Relaxed crystal structures

PuCl2 (P42/mnm), relaxed in r2SCAN+rVV10:
{"group": "P4_2/mnm", "cell": {"a": 7.016, "c": 3.692}, "sites": [["Pu", "2a", 0, 0, 0], ["Cl", "4f", 0.2819, 0.2819, 0]]}

CaCl2 (P42/mnm), relaxed in r2SCAN+rVV10:
{"group": "P4_2/mnm", "cell": {"a": 6.364, "c": 4.147}, "sites": [["Ca", "2a", 0, 0, 0], ["Cl", "4f", 0.3025, 0.3025, 0]]}

CrCl2 (P42/mnm), relaxed in r2SCAN+rVV10:
{"group": "P4_2/mnm", "cell": {"a": 6.281, "c": 3.455}, "sites": [["Cr", "2a", 0, 0, 0], ["Cl", "4f", 0.3158, 0.3158, 0]]}

MnCl2 (P42/mnm), relaxed in r2SCAN+rVV10:
{"group": "P4_2/mnm", "cell": {"a": 5.947, "c": 3.728}, "sites": [["Mn", "2a", 0, 0, 0], ["Cl", "4f", 0.3009, 0.3009, 0]]}

BaH2 (P42/mnm), relaxed in r2SCAN+rVV10:
{"group": "P4_2/mnm", "cell": {"a": 5.817, "c": 4.385}, "sites": [["Ba", "2a", 0, 0, 0], ["H", "4f", 0.3179, 0.3179, 0]]}

CrBr2 (P42/mnm), relaxed in r2SCAN+rVV10:
{"group": "P4_2/mnm", "cell": {"a": 6.623, "c": 3.692}, "sites": [["Cr", "2a", 0, 0, 0], ["Br", "4f", 0.3144, 0.3144, 0]]}

Li2S (P42/mnm), relaxed in r2SCAN+rVV10:
{"group": "P4_2/mnm", "cell": {"a": 5.259, "c": 3.894}, "sites": [["S", "2a", 0, 0, 0], ["Li", "4f", 0.3154, 0.3154, 0]]}

Li2Se (P42/mnm), relaxed in r2SCAN+rVV10:
{"group": "P4_2/mnm", "cell": {"a": 5.511, "c": 4.112}, "sites": [["Se", "2a", 0, 0, 0], ["Li", "4f", 0.3163, 0.3163, 0]]}

CrS2 (P42/mnm), relaxed in r2SCAN+rVV10:
{"group": "P4_2/mnm", "cell": {"a": 5.48, "c": 3.519}, "sites": [["Cr", "2a", 0, 0, 0], ["S", "4f", 0.3035, 0.3035, 0]]}

LiCl2 (P42/mnm), relaxed in r2SCAN+rVV10:
{"group": "P4_2/mnm", "cell": {"a": 5.761, "c": 4.055}, "sites": [["Li", "2a", 0, 0, 0], ["Cl", "4f", 0.3388, 0.3388, 0]]}

LiI2 (P42/mnm), relaxed in r2SCAN+rVV10:
{"group": "P4_2/mnm", "cell": {"a": 7.745, "c": 3.269}, "sites": [["Li", "2a", 0, 0, 0], ["I", "4f", 0.2889, 0.2889, 0]]}

CrO2 (P42/mnm), relaxed in r2SCAN+rVV10:
{"group": "P4_2/mnm", "cell": {"a": 4.391, "c": 2.909}, "sites": [["Cr", "2a", 0, 0, 0], ["O", "4f", 0.3026, 0.3026, 0]]}
